Relaxed point defects in HfO2 (Pca21)

Each is one defect in a periodic cell, named by the atoms that it adds and removes. Nearby atoms may have rearranged, and its site needn't be the most stable one. Unless it was free, the lattice is the bulk crystal's, which may come from another functional.

Mo in place of one Hf atom (Hf31MoO64, atomic moments summing to 1.9 μB), relaxed in r2SCAN:
96
Lattice="10.4936 0 0 5.2468 -10.0611 0 5.2468 0 -10.1195" pbc="T T T"
Mo 10.698 -8.906 -10.083
Hf 15.91 -8.89 -10.114
Hf 13.281 -6.208 -10.108
Hf 18.543 -6.225 -10.098
Hf 10.669 -3.854 -10.105
Hf 15.913 -3.861 -10.11
Hf 8.045 -1.178 -10.108
Hf 13.298 -1.163 -10.113
O 14.528 -9.876 -8.853
O 19.772 -9.854 -8.86
O 17.159 -5.216 -8.85
O 11.914 -5.213 -8.847
O 9.294 -4.842 -8.844
O 14.534 -4.844 -8.849
O 6.642 -0.198 -8.85
O 11.906 -0.188 -8.85
O 11.208 -7.884 -8.375
O 16.445 -7.886 -8.313
O 8.572 -7.191 -8.283
O 13.822 -7.209 -8.309
O 5.951 -2.859 -8.303
O 11.2 -2.855 -8.3
O 8.573 -2.172 -8.304
O 13.824 -2.163 -8.305
Hf 12.949 -8.894 -7.587
Hf 18.191 -8.884 -7.583
Hf 10.322 -6.2 -7.583
Hf 15.57 -6.205 -7.583
Hf 7.697 -3.858 -7.577
Hf 12.946 -3.851 -7.579
Hf 5.072 -1.168 -7.586
Hf 10.323 -1.173 -7.578
O 9.072 -9.879 -6.326
O 14.318 -9.876 -6.325
O 6.448 -5.217 -6.32
O 11.697 -5.21 -6.321
O 9.077 -4.847 -6.321
O 14.32 -4.846 -6.317
O 6.451 -0.183 -6.324
O 11.698 -0.186 -6.315
O 7.163 -7.886 -5.779
O 12.398 -7.874 -5.81
O 9.79 -7.21 -5.785
O 15.029 -7.21 -5.785
O 7.166 -2.859 -5.772
O 12.412 -2.854 -5.774
O 4.541 -2.177 -5.775
O 9.789 -2.173 -5.776
Hf 15.913 -8.884 -5.052
Hf 8.042 -6.204 -5.052
Hf 13.291 -6.207 -5.051
Hf 10.666 -8.889 -5.049
Hf 5.42 -3.858 -5.043
Hf 10.666 -3.853 -5.047
Hf 8.044 -1.177 -5.049
Hf 13.293 -1.175 -5.045
O 9.293 -9.879 -3.795
O 14.54 -9.878 -3.794
O 6.673 -5.215 -3.786
O 11.919 -5.215 -3.793
O 14.544 -4.854 -3.783
O 9.295 -4.847 -3.789
O 6.672 -0.181 -3.794
O 11.915 -0.19 -3.773
O 5.963 -7.878 -3.271
O 11.21 -7.881 -3.255
O 8.585 -7.209 -3.254
O 13.83 -7.213 -3.253
O 5.96 -2.852 -3.245
O 11.206 -2.856 -3.241
O 3.337 -2.183 -3.246
O 8.584 -2.172 -3.242
Hf 7.693 -8.877 -2.516
Hf 12.956 -8.887 -2.517
Hf 5.083 -6.222 -2.505
Hf 10.325 -6.205 -2.52
Hf 7.702 -3.853 -2.518
Hf 12.949 -3.864 -2.516
Hf 5.078 -1.172 -2.523
Hf 10.324 -1.168 -2.512
O 9.075 -9.882 -1.264
O 14.34 -9.871 -1.264
O 6.451 -5.21 -1.257
O 11.697 -5.218 -1.261
O 3.829 -4.87 -1.252
O 9.073 -4.849 -1.258
O 6.46 -0.189 -1.263
O 1.206 -0.169 -1.235
O 7.144 -7.873 -0.743
O 12.399 -7.888 -0.718
O 4.535 -7.24 -0.701
O 9.773 -7.215 -0.723
O 1.917 -2.854 -0.719
O 7.165 -2.853 -0.711
O 4.537 -2.18 -0.719
O 9.786 -2.178 -0.716

Mo in place of one Hf atom (Hf31MoO64, charge -2, atomic moments summing to 1.9 μB), loosely relaxed in r2SCAN:
96
Lattice="10.4936 0 0 5.2468 -10.0611 0 5.2468 0 -10.1195" pbc="T T T"
Hf 13.287 -6.197 -10.114
Hf 18.586 -6.247 -10.108
Hf 15.923 -3.87 -10.108
Hf 10.649 -3.839 -10.117
Hf 13.304 -1.152 -10.117
Mo 11.029 -8.803 -9.86
O 14.528 -9.9 -8.901
O 19.791 -9.88 -8.881
O 17.155 -5.244 -8.855
O 11.903 -0.192 -8.873
O 11.89 -5.242 -8.84
O 9.275 -4.82 -8.846
O 14.524 -4.831 -8.847
O 6.634 -0.374 -8.774
O 16.437 -7.909 -8.297
O 8.551 -7.167 -8.266
O 13.822 -7.178 -8.309
O 5.924 -2.913 -8.276
O 11.208 -2.866 -8.311
O 8.584 -2.194 -8.316
O 13.817 -2.184 -8.285
O 11.098 -7.908 -7.97
Hf 12.886 -8.879 -7.641
Hf 18.228 -8.902 -7.627
Hf 15.57 -6.209 -7.594
Hf 7.681 -3.855 -7.593
Hf 12.944 -3.87 -7.576
Hf 5.061 -1.17 -7.6
Hf 10.31 -1.175 -7.612
Hf 10.29 -6.157 -7.531
O 14.342 -9.886 -6.379
O 11.724 -0.207 -6.362
O 9.088 -9.871 -6.337
O 6.443 -5.226 -6.313
O 11.696 -5.2 -6.298
O 9.057 -4.83 -6.304
O 14.323 -4.844 -6.31
O 6.456 -0.197 -6.302
O 7.185 -7.904 -5.801
O 15.043 -7.203 -5.792
O 7.164 -2.859 -5.777
O 12.414 -2.859 -5.77
O 4.537 -2.18 -5.757
O 9.797 -2.175 -5.8
O 12.45 -7.899 -5.69
O 9.787 -7.159 -5.702
Hf 10.686 -8.865 -5.074
Hf 15.914 -8.904 -5.114
Hf 8.046 -1.157 -5.083
Hf 13.295 -1.171 -5.068
Hf 8.028 -6.217 -5.039
Hf 13.312 -6.215 -5.021
Hf 5.422 -3.863 -5.036
Hf 10.664 -3.835 -5.021
O 14.537 -9.862 -3.851
O 9.286 -9.875 -3.824
O 6.693 -5.195 -3.779
O 11.927 -5.211 -3.784
O 14.564 -4.863 -3.769
O 9.302 -4.846 -3.784
O 6.662 -0.198 -3.791
O 11.89 -0.2 -3.832
O 5.948 -7.877 -3.346
O 8.581 -7.203 -3.255
O 3.319 -2.173 -3.25
O 8.594 -2.194 -3.306
O 11.18 -7.896 -3.231
O 13.827 -7.198 -3.205
O 11.197 -2.855 -3.228
O 5.951 -2.842 -3.246
Hf 7.665 -8.89 -2.569
Hf 12.942 -8.903 -2.528
Hf 10.324 -6.207 -2.526
Hf 12.95 -3.859 -2.506
Hf 7.705 -3.834 -2.522
Hf 5.065 -1.157 -2.538
Hf 10.308 -1.134 -2.498
Hf 5.106 -6.272 -2.446
O 14.168 -10.048 -1.404
O 9.06 -9.842 -1.295
O 6.448 -5.15 -1.258
O 11.703 -5.222 -1.269
O 3.827 -4.842 -1.251
O 9.072 -4.842 -1.265
O 1.238 -0.192 -1.289
O 6.379 -0.17 -1.266
O 7.186 -7.738 -0.932
O 12.425 -7.908 -0.705
O 4.595 -7.177 -0.665
O 9.81 -7.177 -0.7
O 1.921 -2.869 -0.702
O 7.155 -2.828 -0.725
O 4.521 -2.168 -0.735
O 9.795 -2.207 -0.714
Hf 10.648 -8.881 -0.007
Hf 2.771 -1.136 -0.021

Mo in place of one Hf atom (Hf31MoO64, charge -4), loosely relaxed in r2SCAN:
96
Lattice="10.4936 0 0 5.2468 -10.0611 0 5.2468 0 -10.1195" pbc="T T T"
Hf 15.878 -3.89 -10.118
Hf 13.13 -6.448 -9.949
Mo 11.247 -8.661 -9.831
O 14.562 -9.923 -8.911
O 19.756 -9.886 -8.878
O 17.143 -5.231 -8.854
O 9.257 -4.818 -8.867
O 11.898 -0.192 -8.9
O 11.867 -5.212 -8.805
O 14.512 -4.852 -8.831
O 6.624 -0.357 -8.781
O 16.424 -7.905 -8.312
O 8.54 -7.157 -8.27
O 5.917 -2.904 -8.281
O 11.211 -2.864 -8.307
O 8.578 -2.194 -8.322
O 13.82 -2.196 -8.294
O 13.817 -7.133 -8.094
O 11.027 -8.021 -7.754
Hf 18.236 -8.91 -7.663
Hf 12.874 -8.871 -7.631
Hf 10.304 -6.19 -7.56
Hf 15.588 -6.191 -7.578
Hf 12.962 -3.89 -7.588
Hf 7.683 -3.843 -7.607
Hf 5.055 -1.153 -7.619
Hf 10.309 -1.19 -7.628
O 9.095 -9.872 -6.354
O 14.357 -9.907 -6.394
O 11.747 -0.228 -6.407
O 6.461 -5.228 -6.302
O 11.723 -5.24 -6.291
O 9.078 -4.836 -6.332
O 14.347 -4.824 -6.291
O 6.473 -0.228 -6.296
O 7.201 -7.916 -5.838
O 15.075 -7.188 -5.766
O 7.176 -2.873 -5.78
O 12.418 -2.88 -5.778
O 4.55 -2.189 -5.768
O 9.803 -2.192 -5.799
O 9.799 -7.137 -5.682
O 12.492 -7.933 -5.584
Hf 15.912 -8.922 -5.172
Hf 10.696 -8.852 -5.099
Hf 8.037 -6.222 -5.055
Hf 8.048 -1.172 -5.084
Hf 13.308 -1.191 -5.104
Hf 13.348 -6.209 -4.994
Hf 5.43 -3.873 -5.013
Hf 10.675 -3.866 -5.033
O 9.291 -9.896 -3.866
O 14.537 -9.877 -3.875
O 11.881 -0.228 -3.896
O 6.734 -5.197 -3.765
O 11.943 -5.21 -3.77
O 9.316 -4.869 -3.799
O 14.602 -4.891 -3.756
O 6.661 -0.199 -3.8
O 5.931 -7.907 -3.456
O 8.594 -7.24 -3.315
O 5.943 -2.836 -3.252
O 3.311 -2.183 -3.278
O 8.57 -2.212 -3.304
O 11.156 -7.903 -3.203
O 13.84 -7.204 -3.176
O 11.18 -2.86 -3.246
Hf 7.644 -8.921 -2.642
Hf 5.061 -1.156 -2.554
Hf 12.926 -8.895 -2.547
Hf 10.261 -6.215 -2.489
Hf 7.708 -3.857 -2.471
Hf 12.937 -3.845 -2.486
Hf 10.292 -1.142 -2.517
Hf 5.167 -6.348 -2.394
O 14.158 -10.041 -1.428
O 9.066 -9.803 -1.35
O 1.222 -0.193 -1.367
O 11.679 -5.239 -1.258
O 3.79 -4.823 -1.251
O 9.073 -4.839 -1.277
O 6.376 -0.17 -1.285
O 7.018 -7.599 -1.241
O 6.376 -5.086 -1.243
O 4.496 -2.141 -0.762
O 12.396 -7.903 -0.711
O 4.534 -7.161 -0.666
O 9.719 -7.216 -0.662
O 1.88 -2.843 -0.72
O 7.139 -2.8 -0.715
O 9.78 -2.202 -0.722
Hf 10.639 -8.894 -0.026
Hf 13.325 -6.231 -0.004
Hf 5.366 -3.803 -0.002
Hf 8.064 -1.137 -0.009
Hf 2.72 -1.027 -0.041

Mo in place of one Hf atom (Hf31MoO64, charge -3, atomic moments summing to 1 μB), loosely relaxed in r2SCAN:
96
Lattice="10.4936 0 0 5.2468 -10.0611 0 5.2468 0 -10.1195" pbc="T T T"
Hf 15.871 -3.897 -10.115
Hf 10.631 -3.821 -10.114
Hf 13.116 -6.406 -9.978
Mo 11.144 -8.595 -9.839
O 14.529 -9.898 -8.908
O 19.781 -9.85 -8.894
O 17.142 -5.228 -8.854
O 9.261 -4.819 -8.865
O 11.896 -0.186 -8.893
O 11.873 -5.186 -8.797
O 14.508 -4.843 -8.831
O 6.639 -0.288 -8.817
O 16.424 -7.902 -8.31
O 8.549 -7.16 -8.281
O 5.932 -2.883 -8.296
O 11.21 -2.848 -8.308
O 8.572 -2.184 -8.331
O 13.824 -2.169 -8.29
O 13.8 -7.137 -8.134
O 11.049 -8.028 -7.787
Hf 18.236 -8.904 -7.655
Hf 12.902 -8.888 -7.61
Hf 10.313 -6.189 -7.561
Hf 15.577 -6.192 -7.581
Hf 12.962 -3.866 -7.577
Hf 7.685 -3.85 -7.602
Hf 10.311 -1.179 -7.625
Hf 5.071 -1.136 -7.635
O 9.099 -9.874 -6.356
O 14.355 -9.901 -6.383
O 11.742 -0.223 -6.394
O 6.456 -5.226 -6.309
O 11.72 -5.232 -6.292
O 9.079 -4.843 -6.332
O 14.341 -4.828 -6.295
O 6.482 -0.236 -6.306
O 7.199 -7.915 -5.83
O 15.064 -7.197 -5.777
O 7.18 -2.879 -5.776
O 12.418 -2.876 -5.769
O 4.552 -2.185 -5.778
O 9.802 -2.191 -5.808
O 9.799 -7.152 -5.695
O 12.487 -7.942 -5.617
Hf 15.915 -8.919 -5.152
Hf 10.693 -8.863 -5.095
Hf 8.039 -6.222 -5.055
Hf 8.056 -1.18 -5.072
Hf 13.312 -1.191 -5.1
Hf 13.331 -6.213 -5.011
Hf 5.426 -3.867 -5.025
Hf 10.671 -3.864 -5.031
O 9.294 -9.898 -3.854
O 14.542 -9.881 -3.863
O 11.885 -0.234 -3.874
O 6.718 -5.205 -3.767
O 11.934 -5.217 -3.775
O 9.31 -4.869 -3.795
O 14.587 -4.886 -3.765
O 6.663 -0.205 -3.799
O 5.932 -7.901 -3.433
O 8.585 -7.236 -3.303
O 5.949 -2.843 -3.251
O 3.318 -2.189 -3.273
O 8.586 -2.213 -3.294
O 11.157 -7.906 -3.214
O 13.829 -7.203 -3.195
O 11.183 -2.864 -3.236
Hf 7.654 -8.929 -2.642
Hf 5.066 -1.164 -2.552
Hf 12.928 -8.896 -2.543
Hf 10.263 -6.223 -2.489
Hf 7.71 -3.864 -2.479
Hf 12.939 -3.862 -2.507
Hf 10.307 -1.138 -2.497
Hf 5.142 -6.315 -2.436
O 14.163 -10.038 -1.418
O 9.039 -9.84 -1.319
O 11.676 -5.238 -1.258
O 9.06 -4.852 -1.265
O 3.796 -4.83 -1.256
O 1.24 -0.163 -1.317
O 6.372 -0.171 -1.281
O 7.05 -7.663 -1.186
O 6.39 -5.123 -1.235
O 12.39 -7.897 -0.715
O 4.532 -7.175 -0.691
O 9.712 -7.223 -0.664
O 1.893 -2.86 -0.72
O 7.145 -2.808 -0.72
O 4.503 -2.155 -0.748
O 9.787 -2.2 -0.715
Hf 10.64 -8.89 -0.021
Hf 13.317 -6.226 -0.006
Hf 2.741 -1.122 -0.043
Hf 8.061 -1.136 -0.005

Mo in place of one Hf atom (Hf31MoO64, charge -1, atomic moments summing to 2.8 μB), loosely relaxed in r2SCAN:
96
Lattice="10.4936 0 0 5.2468 -10.0611 0 5.2468 0 -10.1195" pbc="T T T"
Hf 18.559 -6.229 -10.112
Hf 15.921 -3.866 -10.114
Mo 10.805 -8.806 -9.944
O 14.526 -9.874 -8.864
O 19.762 -9.874 -8.867
O 11.898 -0.19 -8.865
O 11.903 -5.222 -8.849
O 17.154 -5.225 -8.85
O 9.279 -4.823 -8.849
O 14.531 -4.839 -8.849
O 6.672 -0.207 -8.816
O 16.444 -7.892 -8.305
O 8.569 -7.182 -8.282
O 13.82 -7.207 -8.315
O 5.946 -2.861 -8.303
O 11.202 -2.859 -8.313
O 8.572 -2.17 -8.306
O 13.822 -2.173 -8.292
O 11.195 -7.875 -8.133
Hf 12.959 -8.886 -7.559
Hf 18.204 -8.893 -7.61
Hf 10.302 -6.166 -7.555
Hf 15.573 -6.205 -7.588
Hf 7.689 -3.852 -7.588
Hf 12.945 -3.855 -7.578
Hf 5.069 -1.158 -7.6
Hf 10.319 -1.176 -7.6
O 9.081 -9.868 -6.331
O 14.336 -9.882 -6.336
O 6.443 -5.218 -6.32
O 11.696 -5.206 -6.309
O 9.064 -4.839 -6.313
O 14.32 -4.845 -6.319
O 6.458 -0.192 -6.313
O 11.709 -0.192 -6.346
O 7.174 -7.891 -5.789
O 15.037 -7.207 -5.791
O 7.162 -2.859 -5.778
O 12.412 -2.855 -5.774
O 4.541 -2.172 -5.777
O 9.793 -2.176 -5.795
O 12.438 -7.903 -5.73
O 9.794 -7.185 -5.74
Hf 10.671 -8.881 -5.054
Hf 15.922 -8.894 -5.074
Hf 8.048 -1.179 -5.056
Hf 13.294 -1.17 -5.061
Hf 8.037 -6.214 -5.039
Hf 13.299 -6.205 -5.037
Hf 5.417 -3.856 -5.048
Hf 10.664 -3.842 -5.029
O 9.287 -9.879 -3.803
O 14.542 -9.872 -3.826
O 6.677 -5.205 -3.791
O 11.921 -5.214 -3.789
O 9.298 -4.855 -3.789
O 14.545 -4.854 -3.785
O 6.666 -0.197 -3.791
O 11.906 -0.18 -3.824
O 5.958 -7.88 -3.283
O 3.325 -2.176 -3.252
O 8.587 -2.2 -3.288
O 11.188 -7.894 -3.243
O 8.573 -7.208 -3.237
O 13.822 -7.206 -3.241
O 5.95 -2.852 -3.248
O 11.2 -2.857 -3.234
Hf 7.673 -8.9 -2.52
Hf 12.952 -8.903 -2.523
Hf 5.077 -6.236 -2.491
Hf 10.324 -6.213 -2.524
Hf 7.703 -3.851 -2.528
Hf 12.946 -3.857 -2.515
Hf 5.071 -1.167 -2.528
Hf 10.316 -1.148 -2.499
O 14.211 -10.008 -1.362
O 9.079 -9.86 -1.269
O 6.456 -5.203 -1.262
O 11.704 -5.227 -1.267
O 3.831 -4.841 -1.259
O 9.078 -4.84 -1.266
O 1.262 -0.252 -1.306
O 6.406 -0.18 -1.264
O 7.197 -7.849 -0.752
O 12.412 -7.901 -0.712
O 4.539 -7.186 -0.717
O 9.8 -7.186 -0.71
O 1.929 -2.882 -0.698
O 7.154 -2.851 -0.73
O 4.526 -2.173 -0.725
O 9.789 -2.202 -0.713
Hf 10.655 -8.884 -0.003
Hf 8.046 -6.186 0
Hf 5.413 -3.853 -0.001
Hf 2.777 -1.16 -0.016
Hf 8.043 -1.165 -0.003

Mo in place of one Hf atom (Hf63MoO128, charge +2), relaxed in r2SCAN:
192
Lattice="0 10.0611 10.1195 0 10.0611 -10.1195 -10.4936 10.0611 0" pbc="T T T"
O -1.055 10.288 -8.934
O -9.05 19.953 -8.874
O -3.835 14.907 -8.838
O -6.453 15.273 -8.841
O -1.921 12.921 -8.296
O -7.149 17.939 -8.297
Hf -0.139 8.868 -7.572
Hf -5.432 13.917 -7.56
Hf -8.038 16.247 -7.577
Hf -2.819 11.277 -7.535
O -1.416 10.238 -6.369
O -4.041 14.906 -6.312
O -6.665 15.274 -6.311
O -9.275 19.937 -6.334
O -0.699 7.89 -5.787
O -3.349 12.24 -5.765
O -5.964 12.912 -5.763
O -0.72 12.893 -5.803
O -8.577 17.269 -5.782
O -3.327 17.265 -5.768
O -5.945 17.945 -5.766
O -8.604 22.318 -5.843
Hf -2.454 8.89 -5.057
Hf -7.698 13.911 -5.05
Hf -10.316 16.278 -5.062
Hf -10.316 21.291 -5.055
Hf -5.09 11.226 -5.033
Hf -2.45 13.92 -5.043
Hf -5.074 16.262 -5.037
Hf -7.687 18.94 -5.043
O -1.197 5.229 -3.796
O -3.835 9.865 -3.787
O -1.208 10.238 -3.811
O -6.464 10.253 -3.772
O -9.088 14.896 -3.789
O -3.832 14.895 -3.783
O -6.458 15.266 -3.784
O -1.209 15.271 -3.793
O -9.073 19.93 -3.797
O -3.827 19.934 -3.786
O -6.446 20.299 -3.787
O -9.074 24.96 -3.794
O -1.915 7.872 -3.258
O -1.914 12.905 -3.252
O -9.776 22.294 -3.266
O -7.156 22.961 -3.255
O -4.548 12.228 -3.235
O -7.177 12.914 -3.228
O -9.778 17.253 -3.242
O -4.535 17.258 -3.237
O -7.157 17.936 -3.242
O -1.919 17.95 -3.233
Hf -0.14 3.893 -2.595
Hf -2.788 6.196 -2.503
Hf -5.42 8.874 -2.518
Hf -0.175 8.876 -2.526
Hf -8.026 11.242 -2.52
Hf -2.799 11.229 -2.516
Hf -5.418 13.913 -2.512
Hf -0.17 13.904 -2.519
Hf -8.032 16.267 -2.514
Hf -2.798 16.252 -2.517
Hf -5.411 18.944 -2.514
Hf -8.037 21.284 -2.516
O -1.408 5.074 -1.255
O -4.055 9.868 -1.253
O -6.714 10.207 -1.251
O -1.419 10.224 -1.265
O -4.044 14.901 -1.253
O -6.662 15.268 -1.252
O -1.417 15.27 -1.258
O -9.286 19.916 -1.254
O -4.021 19.934 -1.256
O -6.654 20.301 -1.253
O -9.287 24.971 -1.261
O -9.29 14.836 -1.245
O -3.312 7.178 -0.701
O -0.717 7.836 -0.738
O -5.939 7.874 -0.705
O -3.336 12.235 -0.713
O -5.994 12.881 -0.726
O -0.706 12.904 -0.716
O -8.568 17.233 -0.704
O -3.326 17.266 -0.714
O -5.949 17.94 -0.715
O -0.714 17.944 -0.726
O -8.575 22.291 -0.72
O -3.292 22.307 -0.716
O -5.941 22.968 -0.71
O -8.596 27.37 -0.75
O -0.617 2.638 -0.631
O -8.604 12.155 -0.615
Hf -5.079 6.198 0.016
Hf -7.658 8.844 0.05
Hf -2.444 8.875 0.016
Mo -10.307 11.221 0.001
Hf -5.065 11.23 0.021
Hf -7.682 13.924 0.032
Hf -2.447 13.912 0.018
Hf -10.31 16.25 0.02
Hf -5.072 16.263 0.016
Hf -7.687 18.935 0.018
Hf -2.452 18.93 0.002
Hf -10.314 21.288 0.016
Hf -5.061 21.29 0.019
Hf -7.696 23.964 0.014
Hf -10.322 26.317 0.001
Hf -2.522 3.873 0.061
O -1.206 5.201 1.268
O -3.812 9.871 1.277
O -6.426 10.235 1.285
O -1.192 10.234 1.27
O -9.082 14.878 1.284
O -3.823 14.911 1.278
O -6.455 15.259 1.268
O -1.201 15.289 1.273
O -9.059 19.929 1.286
O -3.76 19.972 1.278
O -6.422 20.294 1.275
O -9.076 24.965 1.265
O -9.83 12.185 1.681
O -4.533 7.2 1.821
O -1.905 7.882 1.822
O -4.535 12.236 1.815
O -7.174 12.908 1.821
O -1.91 12.918 1.821
O -9.785 17.255 1.811
O -4.523 17.279 1.806
O -7.153 17.935 1.821
O -1.9 17.99 1.811
O -9.783 22.291 1.823
O -4.539 22.316 1.811
O -7.165 22.972 1.824
O -9.766 27.333 1.799
Hf -0.181 3.863 2.547
Hf -8.005 11.214 2.538
Hf -2.784 11.234 2.543
Hf -0.169 13.913 2.542
Hf -8.043 16.263 2.55
Hf -2.787 16.278 2.539
Hf -2.794 6.22 2.558
Hf -5.391 8.88 2.557
Hf -0.161 8.883 2.552
Hf -5.409 13.914 2.553
Hf -5.412 18.94 2.557
Hf -8.04 21.292 2.555
O -1.407 5.202 3.79
O -4.031 9.877 3.807
O -6.659 10.245 3.803
O -1.409 10.25 3.806
O -9.295 14.904 3.8
O -4.034 14.91 3.804
O -6.663 15.271 3.801
O -1.415 15.278 3.8
O -9.288 19.93 3.833
O -4.05 19.945 3.809
O -6.668 20.299 3.812
O -9.282 24.966 3.799
O -5.955 12.907 4.344
O -8.578 17.263 4.343
O -3.33 17.273 4.337
O -0.711 7.882 4.352
O -3.325 12.238 4.351
O -0.697 12.921 4.366
O -5.953 17.944 4.356
O -8.578 22.288 4.362
Hf -2.45 8.893 5.069
Hf -5.069 11.235 5.079
Hf -7.697 13.91 5.065
Hf -2.45 13.918 5.07
Hf -10.319 16.261 5.07
Hf -5.069 16.264 5.081
Hf -7.701 18.938 5.083
Hf -10.321 21.298 5.088
O -1.208 10.241 6.343
O -3.816 14.9 6.341
O -6.449 15.267 6.331
O -9.071 19.916 6.395
O -4.522 12.236 6.88
O -1.881 12.916 6.901
O -9.787 17.26 6.867
O -4.527 17.253 6.891
O -7.151 17.931 6.871
O -9.771 22.298 6.897
Hf -0.2 8.852 7.59
Hf -2.796 11.242 7.593
Hf -5.422 13.911 7.603
Hf -8.04 16.254 7.591
O -1.394 10.279 8.889
O -4.052 14.898 8.876
O -6.671 15.273 8.865
O -9.413 20.035 8.932

Mo in place of one Hf atom (Hf63MoO128, charge +1, atomic moments summing to 0.9 μB), relaxed in r2SCAN:
192
Lattice="0 10.0611 10.1195 0 10.0611 -10.1195 -10.4936 10.0611 0" pbc="T T T"
O -1.152 10.297 -8.871
O -9.083 19.928 -8.864
O -3.829 14.903 -8.85
O -6.453 15.277 -8.847
O -1.923 12.931 -8.293
O -7.162 17.946 -8.3
Hf -0.164 8.886 -7.587
Hf -2.799 11.25 -7.567
Hf -5.426 13.914 -7.572
Hf -8.043 16.256 -7.574
O -1.416 10.242 -6.334
O -4.04 14.904 -6.318
O -6.664 15.276 -6.316
O -9.283 19.937 -6.332
O -0.702 7.888 -5.779
O -3.334 12.238 -5.768
O -5.956 12.915 -5.766
O -0.712 12.902 -5.795
O -8.575 17.265 -5.774
O -3.326 17.264 -5.772
O -5.949 17.946 -5.772
O -8.601 22.314 -5.834
Hf -2.449 8.886 -5.051
Hf -7.698 13.916 -5.051
Hf -10.321 16.272 -5.053
Hf -10.32 21.291 -5.052
Hf -5.075 11.231 -5.046
Hf -2.451 13.916 -5.046
Hf -5.072 16.263 -5.044
Hf -7.693 18.94 -5.043
O -1.2 5.22 -3.788
O -3.83 9.872 -3.786
O -1.206 10.245 -3.795
O -6.456 10.252 -3.781
O -9.08 14.901 -3.786
O -3.829 14.901 -3.788
O -6.453 15.273 -3.786
O -1.206 15.276 -3.792
O -9.074 19.937 -3.797
O -3.826 19.938 -3.788
O -6.449 20.305 -3.79
O -9.076 24.964 -3.793
O -9.781 22.301 -3.261
O -7.163 22.966 -3.255
O -1.915 7.879 -3.247
O -4.543 12.234 -3.24
O -7.17 12.922 -3.232
O -1.913 12.911 -3.249
O -9.782 17.264 -3.241
O -4.537 17.265 -3.241
O -7.159 17.944 -3.241
O -1.916 17.953 -3.23
Hf -0.154 3.865 -2.548
Hf -2.792 6.199 -2.511
Hf -5.418 8.879 -2.519
Hf -0.174 8.884 -2.522
Hf -8.034 11.241 -2.522
Hf -2.797 11.234 -2.517
Hf -5.417 13.918 -2.517
Hf -0.172 13.913 -2.518
Hf -8.038 16.269 -2.517
Hf -2.799 16.263 -2.516
Hf -5.413 18.949 -2.516
Hf -8.043 21.29 -2.516
O -1.412 5.145 -1.253
O -4.05 9.872 -1.257
O -6.694 10.226 -1.255
O -1.421 10.238 -1.26
O -9.284 14.883 -1.253
O -4.043 14.905 -1.255
O -6.66 15.278 -1.258
O -1.418 15.277 -1.261
O -9.289 19.928 -1.258
O -4.024 19.936 -1.258
O -6.659 20.307 -1.258
O -9.288 24.973 -1.26
O -0.682 2.74 -0.708
O -3.321 7.193 -0.708
O -5.947 7.882 -0.706
O -0.713 7.864 -0.724
O -8.619 12.21 -0.674
O -3.34 12.239 -0.714
O -5.984 12.896 -0.722
O -0.708 12.911 -0.717
O -8.574 17.252 -0.706
O -3.325 17.27 -0.709
O -5.95 17.948 -0.712
O -0.708 17.951 -0.716
O -8.581 22.296 -0.719
O -3.331 22.301 -0.715
O -5.955 22.975 -0.716
O -8.592 27.357 -0.738
Hf -2.479 3.849 0.03
Hf -5.074 6.198 0.009
Hf -7.68 8.864 0.033
Hf -2.449 8.882 0.015
Hf -5.072 11.233 0.013
Mo -10.292 11.254 0.006
Hf -7.69 13.932 0.017
Hf -2.448 13.916 0.013
Hf -10.318 16.261 0.014
Hf -5.07 16.271 0.015
Hf -7.694 18.944 0.014
Hf -2.44 18.953 0.01
Hf -10.32 21.293 0.014
Hf -5.074 21.295 0.013
Hf -7.698 23.972 0.012
Hf -10.323 26.324 0.008
O -1.203 5.21 1.271
O -3.827 9.872 1.272
O -6.447 10.241 1.275
O -1.202 10.242 1.272
O -9.086 14.883 1.28
O -3.829 14.906 1.271
O -6.459 15.265 1.266
O -1.207 15.285 1.271
O -9.072 19.931 1.277
O -3.804 19.949 1.273
O -6.443 20.303 1.273
O -9.076 24.968 1.267
O -9.833 12.174 1.702
O -4.54 7.199 1.818
O -1.913 7.883 1.819
O -4.547 12.235 1.813
O -7.187 12.906 1.812
O -1.917 12.916 1.816
O -9.789 17.258 1.815
O -4.537 17.269 1.817
O -7.16 17.942 1.819
O -1.913 17.973 1.815
O -9.787 22.295 1.818
O -4.54 22.303 1.814
O -7.166 22.975 1.819
O -9.78 27.327 1.811
Hf -0.185 3.864 2.543
Hf -2.797 6.21 2.546
Hf -5.406 8.88 2.547
Hf -0.169 8.885 2.545
Hf -8.019 11.208 2.536
Hf -2.793 11.235 2.541
Hf -5.419 13.915 2.545
Hf -0.173 13.915 2.539
Hf -8.046 16.267 2.544
Hf -2.796 16.272 2.54
Hf -5.416 18.947 2.548
Hf -8.044 21.294 2.546
O -1.411 5.204 3.79
O -4.04 9.875 3.803
O -6.666 10.243 3.799
O -1.417 10.247 3.805
O -9.294 14.905 3.799
O -4.044 14.906 3.799
O -6.67 15.271 3.798
O -1.418 15.277 3.8
O -9.288 19.93 3.819
O -4.041 19.938 3.803
O -6.666 20.306 3.805
O -9.288 24.965 3.8
O -3.33 12.238 4.344
O -5.961 12.908 4.34
O -0.703 12.914 4.349
O -8.576 17.263 4.347
O -3.329 17.268 4.343
O -0.709 7.884 4.35
O -5.954 17.947 4.352
O -8.575 22.292 4.353
Hf -2.452 8.888 5.073
Hf -5.069 11.236 5.077
Hf -7.701 13.912 5.066
Hf -2.449 13.917 5.069
Hf -10.32 16.265 5.071
Hf -5.073 16.266 5.074
Hf -7.696 18.943 5.076
Hf -10.321 21.297 5.077
O -1.203 10.244 6.343
O -3.823 14.906 6.332
O -6.453 15.274 6.326
O -9.069 19.922 6.372
O -4.533 12.24 6.877
O -1.903 12.917 6.882
O -9.788 17.265 6.874
O -4.534 17.26 6.884
O -7.157 17.941 6.876
O -9.774 22.3 6.871
Hf -0.184 8.874 7.604
Hf -2.793 11.244 7.601
Hf -5.425 13.916 7.598
Hf -8.042 16.259 7.593
O -1.387 10.285 8.89
O -4.047 14.901 8.861
O -6.669 15.278 8.862
O -9.359 20.026 8.902
